Relaxed surfaces of NaZn5Cu4Sn2 (P4/mbm)

Miller indices refer to the conventional cell with roughly a = 8.5 Å, c = 5.1 Å. A slab's termination, or an adsorbate's site, needn't be the most stable one. Unless it was free, the lattice is the bulk crystal's, which may come from another functional.

A (001) slab (24 Cu, 6 Na, 12 Sn and 30 Zn atoms), relaxed in r2SCAN:
72
Lattice="8.6353 0 0 0 8.6353 0 0 0 29.967" pbc="T T F"
Na 4.318 4.318 7.262
Sn 1.009 3.227 7.436
Sn 7.627 5.408 7.436
Cu 7.144 2.872 8.736
Cu 1.491 5.763 8.736
Cu 2.659 1.697 8.844
Cu 5.976 6.938 8.844
Zn 4.318 0 9.299
Zn 6.77 0.557 9.721
Zn 1.865 8.079 9.721
Zn 0.419 1.584 9.803
Zn 4.885 2.462 9.777
Zn 3.751 6.174 9.777
Zn 8.216 7.051 9.803
Zn 2.679 3.872 9.922
Zn 5.956 4.764 9.922
Zn 0 4.318 9.981
Cu 2.95 1.371 11.245
Cu 5.686 7.264 11.245
Cu 7.171 2.824 11.275
Cu 1.464 5.811 11.275
Na 0 0 12.402
Sn 5.456 1.134 12.428
Sn 1.164 3.125 12.374
Na 4.318 4.318 12.434
Sn 7.472 5.51 12.374
Sn 3.179 7.501 12.428
Cu 2.834 1.472 13.72
Cu 7.115 2.793 13.738
Cu 1.521 5.842 13.738
Cu 5.801 7.163 13.72
Zn 0 4.318 14.895
Zn 6.894 0.535 14.997
Zn 0.529 1.733 14.988
Zn 4.847 2.585 14.979
Zn 2.577 3.783 14.97
Zn 6.058 4.852 14.97
Zn 3.788 6.05 14.979
Zn 8.106 6.902 14.988
Zn 1.741 8.101 14.997
Zn 4.318 0 15.072
Cu 2.797 1.524 16.229
Cu 7.152 2.845 16.247
Cu 1.483 5.79 16.247
Cu 5.838 7.111 16.229
Na 0 0 17.533
Sn 1.139 3.183 17.539
Sn 7.496 5.452 17.539
Sn 5.481 1.193 17.593
Na 4.318 4.318 17.565
Sn 3.154 7.442 17.593
Cu 2.853 1.493 18.692
Cu 7.267 2.946 18.722
Cu 1.368 5.689 18.722
Cu 5.782 7.142 18.692
Zn 4.318 0 19.985
Zn 6.997 0.446 20.045
Zn 1.638 8.189 20.045
Zn 0.567 1.856 20.19
Zn 4.737 2.734 20.164
Zn 2.453 3.761 20.246
Zn 6.183 4.874 20.246
Zn 3.898 5.902 20.164
Zn 8.068 6.779 20.19
Zn 0 4.318 20.668
Cu 6.977 2.621 21.123
Cu 1.659 6.015 21.123
Cu 2.827 1.445 21.231
Cu 5.809 7.19 21.231
Sn 5.326 1.091 22.531
Sn 3.309 7.545 22.531
Na 0 0 22.705

A (001) slab (24 Cu, 6 Na, 12 Sn and 30 Zn atoms), relaxed in r2SCAN with the first 24 atoms held:
72
Lattice="8.6353 0 0 0 8.6353 0 0 0 28.711" pbc="T T F"
Na 0 0 12.459
Sn 5.471 1.153 12.459
Sn 1.153 3.164 12.459
Na 4.318 4.318 12.459
Sn 7.482 5.471 12.459
Sn 3.164 7.482 12.459
Cu 2.829 1.489 13.715
Cu 7.146 2.829 13.715
Cu 1.489 5.806 13.715
Cu 5.806 7.146 13.715
Zn 4.318 0 14.983
Zn 6.912 0.529 14.983
Zn 0.529 1.723 14.983
Zn 4.846 2.594 14.983
Zn 2.594 3.789 14.983
Zn 0 4.318 14.983
Zn 6.041 4.846 14.983
Zn 3.789 6.041 14.983
Zn 8.107 6.912 14.983
Zn 1.723 8.107 14.983
Cu 2.829 1.489 16.252
Cu 7.146 2.829 16.252
Cu 1.489 5.806 16.252
Cu 5.806 7.146 16.252
Na 0 0 7.176
Na 4.318 4.318 7.176
Sn 5.384 1.066 7.41
Sn 1.066 3.252 7.41
Sn 7.569 5.384 7.41
Sn 3.252 7.569 7.41
Cu 2.806 1.512 8.684
Cu 7.123 2.806 8.684
Cu 1.512 5.83 8.684
Cu 5.83 7.123 8.684
Zn 4.318 0 9.888
Zn 6.912 0.55 9.864
Zn 0.55 1.723 9.864
Zn 4.867 2.595 9.864
Zn 2.595 3.768 9.864
Zn 0 4.318 9.888
Zn 6.041 4.867 9.864
Zn 3.768 6.041 9.864
Zn 8.086 6.912 9.864
Zn 1.723 8.086 9.864
Cu 2.854 1.464 11.25
Cu 7.172 2.854 11.25
Cu 1.464 5.781 11.25
Cu 5.781 7.172 11.25
Na 0 0 17.576
Sn 5.49 1.173 17.58
Sn 1.173 3.145 17.58
Na 4.318 4.318 17.576
Sn 7.463 5.49 17.58
Sn 3.145 7.463 17.58
Cu 2.958 1.359 18.685
Cu 7.276 2.958 18.685
Cu 1.359 5.677 18.685
Cu 5.677 7.276 18.685
Zn 6.853 0.45 20.162
Zn 0.45 1.782 20.162
Zn 4.767 2.535 20.162
Zn 2.535 3.868 20.162
Zn 6.1 4.767 20.162
Zn 3.868 6.1 20.162
Zn 8.186 6.853 20.162
Zn 1.782 8.186 20.162
Zn 4.318 0 20.626
Zn 0 4.318 20.626
Cu 2.655 1.663 21.075
Cu 6.973 2.655 21.075
Cu 1.663 5.98 21.075
Cu 5.98 6.973 21.075

A (101) slab (24 Cu, 6 Na, 12 Sn and 30 Zn atoms), relaxed in r2SCAN:
72
Lattice="8.6353 0 0 0 10.003 0 0 0 27.4562" pbc="T T F"
Zn 0.569 5.128 7.723
Sn 7.54 9.664 7.7
Zn 4.337 3.773 7.903
Zn 6.85 4.286 7.924
Na 4.332 8.737 7.953
Cu 5.945 1.938 8.141
Cu 7.462 6.781 8.159
Zn 1.947 3.136 8.417
Cu 1.524 0.623 8.641
Sn 1.218 7.835 8.74
Zn 8.258 2.29 8.844
Cu 2.781 5.501 8.825
Zn 3.747 1.532 9.35
Sn 5.369 6.062 9.696
Zn 5.961 0.485 10.119
Cu 7.063 8.153 10.145
Cu 5.653 3.203 10.202
Zn 8.566 0.07 10.387
Na 8.602 4.989 10.516
Zn 2.602 9.589 10.678
Cu 2.76 6.989 10.8
Cu 1.458 1.944 10.873
Sn 3.184 4.009 11.08
Zn 4.821 8.551 11.303
Zn 0.507 7.836 11.682
Sn 7.48 2.33 11.994
Cu 5.79 4.434 12.321
Zn 6.852 6.827 12.301
Cu 7.115 9.472 12.312
Na 4.294 1.33 12.628
Zn 4.289 6.347 12.61
Zn 1.716 5.899 12.909
Cu 1.482 3.26 12.995
Cu 2.814 8.282 12.987
Sn 1.112 0.354 13.201
Zn 8.079 4.891 13.484
Zn 3.761 4.124 13.972
Sn 5.43 8.661 14.255
Cu 7.131 0.733 14.469
Zn 6.034 3.116 14.547
Cu 5.8 5.755 14.461
Zn 8.606 2.668 14.846
Na 8.611 7.685 14.829
Cu 1.473 4.581 15.135
Cu 2.798 9.546 15.144
Zn 2.534 2.188 15.156
Sn 3.163 6.685 15.462
Zn 4.824 1.179 15.774
Zn 0.503 0.464 16.153
Sn 7.502 5.006 16.376
Cu 5.776 7.071 16.583
Cu 7.078 2.026 16.656
Zn 6.919 9.429 16.778
Na 4.285 4.026 16.94
Zn 4.248 8.945 17.069
Cu 2.746 0.862 17.311
Cu 1.336 5.812 17.255
Zn 1.643 8.53 17.337
Sn 1.052 2.953 17.76
Zn 8.065 7.483 18.106
Cu 7.098 3.514 18.631
Zn 3.94 6.725 18.612
Sn 5.536 1.18 18.717
Cu 5.842 8.392 18.815
Zn 6.265 5.879 19.039
Cu 3.144 2.234 19.297
Cu 1.627 7.077 19.315
Na 0.014 0.278 19.503
Zn 2.533 4.729 19.532
Zn 0.02 5.242 19.553
Zn 4.887 3.887 19.733
Sn 3.222 9.354 19.757

A (100) slab (32 Cu, 8 Na, 16 Sn and 40 Zn atoms), relaxed in r2SCAN:
96
Lattice="8.6353 0 0 0 10.098 0 0 0 32.0906" pbc="T T F"
Na 0.063 10.081 7.286
Zn 4.528 7.568 7.521
Zn 7.037 2.56 8.188
Zn 7.012 7.508 8.165
Sn 5.398 0.038 8.424
Sn 5.415 5.014 8.43
Zn 0.85 2.56 8.775
Zn 0.789 7.531 8.82
Cu 3.01 6.31 9.032
Cu 2.969 8.823 8.99
Cu 3.014 1.242 9.056
Cu 3.051 3.807 9.078
Zn 4.951 2.506 9.97
Zn 4.877 7.59 10.169
Cu 7.116 1.2 10.344
Cu 7.097 3.84 10.346
Sn 1.037 5.046 10.309
Cu 7.03 8.884 10.327
Cu 7.013 6.257 10.357
Sn 1.105 10.094 10.46
Zn 2.663 2.528 11.209
Zn 2.568 7.575 11.219
Zn 0.11 2.536 11.565
Zn 0.042 7.565 11.58
Na 4.35 0.008 11.717
Na 4.337 5.046 11.708
Zn 6.111 2.523 12.306
Zn 6.127 7.582 12.392
Sn 7.562 5.057 12.91
Sn 7.547 10.097 12.92
Cu 1.505 1.259 13.178
Cu 1.51 3.796 13.172
Cu 1.466 6.312 13.202
Cu 1.459 8.844 13.199
Zn 3.836 2.529 13.444
Zn 3.799 7.575 13.436
Zn 8.14 2.528 14.278
Zn 8.11 7.578 14.319
Cu 5.859 1.26 14.586
Cu 5.862 3.8 14.582
Cu 5.823 6.296 14.614
Cu 5.818 8.857 14.616
Sn 3.18 0.003 14.874
Sn 3.182 5.053 14.867
Zn 1.73 2.529 15.48
Zn 1.694 7.58 15.506
Na 8.634 0.005 16.049
Zn 4.341 2.529 16.038
Na 0.001 5.054 16.042
Zn 4.294 7.578 16.052
Zn 6.941 2.532 16.584
Zn 6.906 7.578 16.611
Sn 5.453 0.004 17.223
Sn 5.455 5.052 17.216
Cu 2.813 1.247 17.476
Cu 2.817 3.808 17.475
Cu 2.776 6.309 17.505
Cu 2.773 8.849 17.509
Zn 0.525 2.529 17.771
Zn 0.496 7.577 17.812
Zn 4.799 7.578 18.647
Zn 4.836 2.526 18.655
Cu 7.17 1.263 18.889
Cu 7.176 3.795 18.891
Cu 7.131 6.308 18.913
Cu 7.125 8.845 18.919
Sn 1.073 0.008 19.181
Sn 1.089 5.048 19.171
Zn 2.508 2.533 19.699
Zn 2.525 7.572 19.785
Na 4.285 5.057 20.374
Na 4.298 10.095 20.383
Zn 8.594 2.516 20.511
Zn 8.526 7.585 20.526
Zn 6.067 2.526 20.872
Zn 5.972 7.577 20.882
Sn 7.531 5.045 21.63
Cu 1.623 1.208 21.733
Cu 1.52 6.249 21.747
Cu 1.539 8.889 21.745
Cu 1.605 3.835 21.763
Sn 7.599 10.095 21.781
Zn 3.758 2.541 21.922
Zn 3.685 7.555 22.121
Cu 5.621 6.291 23.035
Cu 5.584 8.856 23.013
Cu 5.625 1.261 23.058
Cu 5.666 3.774 23.1
Zn 7.847 2.482 23.271
Zn 7.785 7.609 23.316
Sn 3.237 5.087 23.667
Sn 3.22 10.063 23.66
Zn 1.624 2.459 23.926
Zn 1.598 7.609 23.903
Zn 4.108 2.519 24.569
Na 8.572 5.032 24.805

A (102) slab (40 Cu, 10 Na, 20 Sn and 50 Zn atoms), relaxed in r2SCAN with the first 48 atoms held:
120
Lattice="8.6353 0 0 0 17.9935 0 0 0 28.0589" pbc="T T F"
Sn 1.153 14.159 11.692
Cu 5.806 0.34 11.78
Cu 5.806 9.34 11.792
Zn 4.846 4.615 11.852
Zn 0.529 3.779 12.096
Cu 1.489 8.054 12.168
Cu 1.489 17.047 12.156
Sn 5.471 12.229 12.256
Zn 6.912 2.632 12.432
Zn 4.318 2.125 12.58
Na 0 11.122 12.58
Zn 1.723 1.618 12.728
Sn 3.164 10.015 12.903
Cu 7.146 5.196 13.004
Cu 7.146 14.189 12.992
Zn 8.107 0.471 13.063
Zn 3.789 17.628 13.308
Cu 2.829 3.91 13.38
Cu 2.829 12.903 13.368
Sn 7.482 8.085 13.468
Zn 6.041 16.482 13.643
Na 4.318 6.978 13.791
Zn 0 15.974 13.791
Zn 2.594 15.467 13.94
Sn 1.153 5.871 14.115
Cu 5.806 1.052 14.215
Cu 5.806 10.045 14.203
Zn 4.846 14.32 14.275
Zn 0.529 13.484 14.519
Cu 1.489 8.759 14.579
Cu 1.489 17.759 14.591
Sn 5.471 3.941 14.679
Zn 6.912 12.338 14.855
Na 0 2.834 15.003
Zn 4.318 11.83 15.003
Zn 1.723 11.323 15.151
Sn 3.164 1.726 15.327
Cu 7.146 5.901 15.415
Cu 7.146 14.901 15.427
Zn 8.107 10.176 15.486
Zn 3.789 9.34 15.731
Cu 2.829 4.615 15.791
Cu 2.829 13.615 15.803
Sn 7.482 17.79 15.891
Zn 6.041 8.193 16.066
Zn 0 7.686 16.214
Na 4.318 16.683 16.214
Zn 2.594 7.179 16.363
Sn 5.355 10.831 7.439
Na 8.613 9.641 7.529
Sn 3.284 8.719 8.012
Cu 6.989 12.789 8.382
Sn 7.57 6.572 8.623
Cu 2.799 11.452 8.585
Zn 8.61 14.608 8.616
Na 4.32 5.467 8.716
Zn 3.752 16.007 8.734
Zn 6.102 15.145 8.756
Zn 2.375 13.91 8.952
Sn 1.059 4.524 9.248
Zn 4.7 13.005 9.22
Cu 5.826 8.609 9.35
Zn 0.56 12.105 9.468
Cu 5.49 17.525 9.514
Cu 1.524 7.342 9.712
Na 8.61 1.424 9.84
Sn 5.425 2.375 9.82
Cu 1.527 16.122 9.862
Zn 6.965 10.894 9.961
Zn 4.367 10.434 10.137
Zn 1.701 9.859 10.218
Sn 3.098 0.363 10.427
Cu 7.119 4.423 10.579
Zn 8.088 8.701 10.565
Cu 7.275 13.534 10.666
Zn 3.774 7.903 10.791
Cu 2.81 3.161 10.916
Sn 7.556 16.432 10.906
Cu 2.82 12.14 11.046
Zn 6.046 6.755 11.106
Zn 8.628 6.247 11.321
Zn 2.582 5.703 11.425
Na 4.357 15.198 11.42
Cu 5.69 1.889 16.502
Cu 5.838 10.739 16.605
Sn 1.136 15.555 16.6
Zn 4.88 5.994 16.907
Cu 1.527 9.484 16.947
Cu 1.378 0.264 16.981
Zn 0.425 5.188 17.108
Sn 5.444 13.714 17.129
Na 8.63 12.592 17.407
Zn 6.799 4.161 17.503
Zn 1.827 3.116 17.696
Cu 7.264 15.745 17.707
Cu 7.121 6.699 17.834
Sn 3.19 11.386 17.883
Zn 8.188 1.91 18.019
Zn 4.288 3.691 17.95
Cu 2.677 5.495 18.075
Cu 2.899 14.184 18.123
Zn 3.829 1.112 18.259
Sn 7.359 9.382 18.385
Zn 6.011 17.811 18.667
Cu 5.972 2.22 18.85
Na 4.243 8.381 18.95
Cu 5.755 11.603 18.899
Sn 1.063 7.429 19.005
Zn 2.508 16.847 19.055
Cu 1.633 1.194 19.162
Cu 1.145 10.205 19.236
Zn 8.567 17.524 19.166
Zn 4.736 15.549 19.369
Zn 0.4 14.895 19.569
Zn 6.62 13.688 19.95
Zn 7.96 11.583 20.069
Zn 1.645 12.544 20.138
Cu 6.948 16.032 20.092
Zn 4.208 12.927 20.308
Cu 2.647 14.764 20.422

A (212) slab (40 Cu, 10 Na, 20 Sn and 50 Zn atoms), relaxed in r2SCAN with the first 41 atoms held:
120
Lattice="10.003 0 0 2.5485 17.8121 0 0 0 25.3015" pbc="T T F"
Zn 1.997 13.229 10.743
Sn 10.186 5.797 10.789
Cu 3.098 5.411 10.949
Zn 4.693 7.498 10.922
Sn 8.45 10.232 10.862
Cu 4.379 14.32 10.939
Zn 5.724 5.167 10.956
Zn 3.941 11.792 11.552
Zn 2.453 15.679 11.636
Na 7.455 15.679 11.636
Zn 8.42 1.754 11.72
Cu 9.263 8.135 12.323
Zn 6.637 8.378 12.316
Cu 10.531 17.038 12.334
Sn 3.91 3.314 12.41
Zn 7.668 6.048 12.35
Zn 0.361 0.317 12.53
Sn 2.175 7.749 12.483
Cu 2.987 0.528 12.651
Cu 6.825 3.578 12.734
Cu 4.255 9.432 12.662
Zn 6.18 10.959 12.693
Na 11.182 10.959 12.693
Cu 8.106 12.487 12.724
Zn 9.451 3.789 12.856
Sn 10.186 14.17 12.902
Sn 5.902 0.792 12.975
Zn 4.693 15.871 13.035
Cu 1.83 4.88 13.052
Zn 5.724 13.54 13.069
Cu 3.098 13.784 13.062
Zn 1.392 2.353 13.665
Na 4.906 6.24 13.749
Zn 9.908 6.24 13.749
Zn 8.42 10.126 13.833
Cu 7.982 7.599 14.447
Cu 9.263 16.508 14.436
Zn 6.637 16.751 14.43
Sn 3.91 11.687 14.523
Zn 7.668 14.42 14.463
Sn 12.178 16.122 14.596
Na 10.203 16.829 7.339
Zn 4.989 16.721 7.476
Zn 1.062 2.777 7.782
Zn 3.117 1.275 8.119
Sn 6.625 4.353 8.099
Zn 10.341 7.068 8.117
Zn 9.376 9.548 8.067
Sn 4.715 8.737 8.214
Cu 1.856 9.305 8.24
Na 3.835 11.991 8.208
Zn 8.744 12.016 8.151
Cu 0.721 0.406 8.354
Cu 5.61 1.551 8.447
Cu 9.427 4.585 8.482
Zn 1.97 4.983 8.493
Cu 6.997 10.312 8.613
Sn 2.798 15.261 8.645
Zn 7.298 17.005 8.62
Sn 8.456 1.939 8.686
Cu 10.595 13.632 8.666
Zn 8.261 14.571 8.785
Cu 4.555 5.933 8.904
Zn 4.013 3.476 9.096
Cu 5.8 15.06 9.091
Na 7.464 7.295 9.235
Zn 2.604 7.283 9.29
Zn 11 11.253 9.433
Zn 6.674 0.042 10.177
Sn 6.464 12.694 10.16
Zn 10.226 15.523 10.222
Cu 11.834 17.621 10.234
Cu 10.633 8.636 10.333
Zn 2.991 9.754 10.373
Sn 4.744 17.204 10.441
Zn 6.177 2.65 10.537
Cu 5.539 9.933 10.537
Cu 4.279 1.106 10.586
Na 1.281 2.61 10.64
Cu 8.126 4.118 10.614
Cu 9.34 12.9 10.637
Na 8.549 1.513 14.75
Zn 10.336 8.665 14.698
Cu 3.04 9.037 14.734
Zn 3.615 1.462 14.845
Cu 5.518 2.988 14.768
Cu 6.831 11.984 14.847
Cu 4.229 17.799 14.751
Sn 7.59 4.739 14.981
Zn 9.363 12.17 15.022
Cu 10.523 4.272 15.126
Cu 11.73 13.288 15.051
Zn 3.102 4.058 15.233
Zn 2.119 6.355 15.235
Sn 5.924 9.221 15.25
Zn 11.352 10.676 15.941
Zn 9.749 14.665 16.113
Zn 5.814 0.625 16.244
Na 4.898 14.638 16.162
Cu 6.549 6.8 16.278
Cu 7.78 15.986 16.481
Zn 4.116 7.314 16.614
Sn 9.604 6.552 16.708
Cu 1.794 8.313 16.677
Sn 1.366 2.252 16.761
Zn 5.035 4.908 16.757
Cu 5.371 11.632 16.768
Cu 4.229 2.529 16.921
Zn 10.41 16.987 16.875
Cu 2.912 17.422 16.873
Cu 9.013 3.77 16.983
Cu 10.504 12.632 17.143
Zn 6.679 2.915 17.232
Zn 3.636 9.92 17.188
Na 8.554 9.893 17.198
Sn 7.649 13.184 17.183
Zn 2.985 12.39 17.301
Zn 12.005 14.882 17.266
Sn 5.714 17.606 17.251
Zn 8.713 1.422 17.603

A (201) slab (32 Cu, 8 Na, 16 Sn and 40 Zn atoms), relaxed in r2SCAN:
96
Lattice="8.6353 0 0 0 13.2867 0 0 0 27.9457" pbc="T T F"
Na 0.083 12.978 7.376
Zn 0.532 2.936 8.044
Zn 3.788 9.57 8.092
Cu 7.399 4.526 8.163
Cu 5.56 11.158 8.169
Sn 3.283 12.448 8.23
Sn 1.032 5.797 8.278
Zn 6.823 2.139 8.517
Zn 6.143 8.77 8.508
Zn 4.28 1.843 8.72
Zn 0.032 8.453 8.671
Cu 1.618 10.339 9.049
Cu 2.666 3.706 9.056
Zn 1.851 1.385 9.43
Cu 7.144 6.621 9.415
Zn 2.441 8.009 9.424
Cu 5.816 13.272 9.372
Sn 5.266 4.542 9.608
Sn 7.617 11.117 9.74
Zn 4.802 7.357 10.182
Zn 8.125 0.737 10.272
Cu 2.712 5.721 10.413
Cu 1.588 12.367 10.395
Na 8.621 3.774 10.794
Na 4.311 10.404 10.802
Zn 3.802 0.185 10.985
Cu 5.767 1.911 10.965
Zn 0.511 6.829 11.025
Cu 7.2 8.544 10.981
Sn 3.229 3.016 11.641
Sn 1.111 9.648 11.655
Zn 6.872 6.093 11.885
Zn 6.075 12.741 11.873
Cu 1.495 1.015 12.069
Cu 2.841 7.653 12.068
Zn 4.321 5.718 12.258
Zn 0.014 12.358 12.274
Cu 5.824 3.816 12.579
Cu 7.134 10.453 12.602
Zn 1.749 5.376 12.791
Zn 2.578 12.023 12.775
Sn 7.523 1.776 13.06
Sn 5.432 8.411 13.065
Zn 8.108 4.638 13.633
Zn 4.854 11.284 13.63
Cu 1.489 2.93 13.705
Cu 2.835 9.567 13.711
Na 4.318 1.031 13.962
Na 0 7.675 13.984
Cu 5.806 5.776 14.241
Cu 7.153 12.425 14.235
Zn 3.79 4.068 14.313
Zn 0.536 10.708 14.316
Sn 1.114 0.295 14.881
Sn 3.205 6.93 14.885
Zn 6.067 3.33 15.155
Zn 6.896 9.97 15.171
Cu 2.816 11.54 15.344
Cu 1.506 4.89 15.366
Zn 0.004 2.988 15.688
Zn 4.331 9.634 15.671
Cu 7.159 1.052 15.878
Cu 5.812 7.691 15.876
Zn 2.555 2.612 16.061
Zn 1.758 9.251 16.073
Sn 7.547 5.689 16.304
Sn 5.428 12.344 16.29
Zn 4.829 1.877 16.92
Cu 2.883 0.162 16.964
Cu 1.45 6.795 16.981
Zn 8.12 8.521 16.96
Na 8.629 11.588 17.144
Na 4.303 4.931 17.152
Cu 7.03 2.984 17.532
Cu 5.906 9.626 17.551
Zn 3.807 7.968 17.673
Zn 0.484 1.349 17.763
Sn 3.299 10.876 18.206
Sn 0.949 4.164 18.338
Zn 6.759 0.697 18.522
Cu 2.826 2.085 18.531
Zn 6.168 7.321 18.516
Cu 1.498 8.72 18.574
Cu 6.984 5 18.89
Cu 5.935 11.653 18.897
Zn 8.597 6.862 19.226
Zn 4.35 0.253 19.275
Zn 2.506 6.566 19.429
Zn 1.825 13.222 19.437
Sn 5.349 2.909 19.668
Sn 7.601 9.545 19.715
Cu 3.082 4.179 19.783
Cu 1.242 10.835 19.777
Zn 4.85 5.769 19.902
Zn 8.105 12.422 19.854
Na 4.401 9.015 20.569
